Relaxed structures from a DFT study of CH2CCHC adsorbed on Ni(111)

They can include metastable forms and reference structures, such as a clean host or a free molecule. Learned potentials proposed many of the starting structures, and made any amorphous part.

A slab (C4H3Ni64, net moment 37.5 μB), relaxed in rev-vdW-DF2 with the first 32 atoms held:
71
Lattice="9.8909 0 0 -4.9455 8.5658 0 0 0 22.5" pbc="T T F"
Ni 0 0 6
Ni 2.473 0 6
Ni 4.946 0 6
Ni 7.418 0 6
Ni -1.236 2.141 6
Ni 1.236 2.141 6
Ni 3.709 2.141 6
Ni 6.182 2.141 6
Ni -2.473 4.283 6
Ni 0 4.283 6
Ni 2.473 4.283 6
Ni 4.946 4.283 6
Ni -3.709 6.424 6
Ni -1.236 6.424 6
Ni 1.236 6.424 6
Ni 3.709 6.424 6
Ni 0 1.428 8.019
Ni 2.473 1.428 8.019
Ni 4.946 1.428 8.019
Ni 7.418 1.428 8.019
Ni -1.236 3.569 8.019
Ni 1.236 3.569 8.019
Ni 3.709 3.569 8.019
Ni 6.182 3.569 8.019
Ni -2.473 5.71 8.019
Ni 0 5.71 8.019
Ni 2.473 5.71 8.019
Ni 4.946 5.71 8.019
Ni -3.709 7.852 8.019
Ni -1.236 7.852 8.019
Ni 1.236 7.852 8.019
Ni 3.709 7.852 8.019
Ni 1.237 0.708 10.026
Ni 3.715 0.706 10.031
Ni 6.191 0.703 10.021
Ni 7.435 2.844 10.04
Ni -0.004 2.856 10.041
Ni 2.474 2.853 10.028
Ni 4.958 2.854 10.026
Ni -1.23 4.993 10.036
Ni 1.227 4.987 10.047
Ni 3.708 4.996 10.027
Ni 6.188 4.992 10.034
Ni -2.474 7.133 10.024
Ni 0.007 7.128 10.024
Ni 2.483 7.133 10.029
Ni 8.665 0.721 10.051
Ni 4.962 7.127 10.054
Ni 2.479 0.033 12.027
Ni 1.267 2.131 12.006
Ni 3.711 2.138 12.028
Ni 6.147 2.09 12.006
Ni 2.474 4.284 12.033
Ni 4.901 4.268 12.017
Ni 1.247 6.424 12.024
Ni 3.716 6.419 12.033
Ni 4.95 8.549 12.03
Ni 0.013 8.561 12.024
Ni 2.478 8.551 12.031
Ni 7.356 4.189 12.052
Ni 0.032 4.29 12.121
Ni -1.215 6.479 12.063
Ni 8.675 2.09 12.167
Ni -3.707 6.442 12.16
C -2.402 5.713 13.222
C -1.032 3.736 13.602
C -2.11 4.593 14.037
C -0.842 2.403 14.107
H 0.176 2.075 14.349
H 8.282 1.974 14.769
H 7.165 4.323 14.907

A slab (C4H3Ni64, net moment 37.5 μB), relaxed in rev-vdW-DF2 with the first 32 atoms held:
71
Lattice="9.8909 0 0 -4.9455 8.5658 0 0 0 22.5" pbc="T T F"
Ni 0 0 6
Ni 2.473 0 6
Ni 4.946 0 6
Ni 7.418 0 6
Ni -1.236 2.141 6
Ni 1.236 2.141 6
Ni 3.709 2.141 6
Ni 6.182 2.141 6
Ni -2.473 4.283 6
Ni 0 4.283 6
Ni 2.473 4.283 6
Ni 4.946 4.283 6
Ni -3.709 6.424 6
Ni -1.236 6.424 6
Ni 1.236 6.424 6
Ni 3.709 6.424 6
Ni 0 1.428 8.019
Ni 2.473 1.428 8.019
Ni 4.946 1.428 8.019
Ni 7.418 1.428 8.019
Ni -1.236 3.569 8.019
Ni 1.236 3.569 8.019
Ni 3.709 3.569 8.019
Ni 6.182 3.569 8.019
Ni -2.473 5.71 8.019
Ni 0 5.71 8.019
Ni 2.473 5.71 8.019
Ni 4.946 5.71 8.019
Ni -3.709 7.852 8.019
Ni -1.236 7.852 8.019
Ni 1.236 7.852 8.019
Ni 3.709 7.852 8.019
Ni 1.237 0.702 10.047
Ni 3.718 0.708 10.013
Ni 6.189 0.702 10.022
Ni 8.67 0.704 10.036
Ni 4.949 2.848 10.02
Ni 7.428 2.849 10.026
Ni 0.005 2.852 10.032
Ni 2.477 2.851 10.034
Ni -1.233 5.009 10.049
Ni 1.241 4.994 10.029
Ni 6.186 4.99 10.024
Ni -2.473 7.132 10.017
Ni -0.002 7.13 10.043
Ni 2.482 7.126 10.042
Ni 4.942 7.134 10.043
Ni 3.715 5.008 10.052
Ni 4.975 0.015 12.024
Ni 7.405 0.014 12.004
Ni -1.227 2.137 12.032
Ni 3.717 2.142 12.025
Ni 6.188 2.133 12.023
Ni 1.239 2.155 12.033
Ni 4.933 4.22 12.009
Ni 7.436 4.231 12.019
Ni 0.006 4.281 12.034
Ni 2.469 4.276 12.034
Ni 6.142 6.322 12.048
Ni 1.232 6.413 12.029
Ni -0.001 0.024 12.128
Ni 2.503 0.051 12.056
Ni -1.212 6.422 12.157
Ni 3.666 6.413 12.171
C -2.49 7.2 13.21
C 5.011 7.392 13.612
C -3.596 6.897 14.043
C 3.766 6.879 14.114
H 2.968 7.588 14.363
H 3.786 5.993 14.766
H -3.51 6.235 14.916
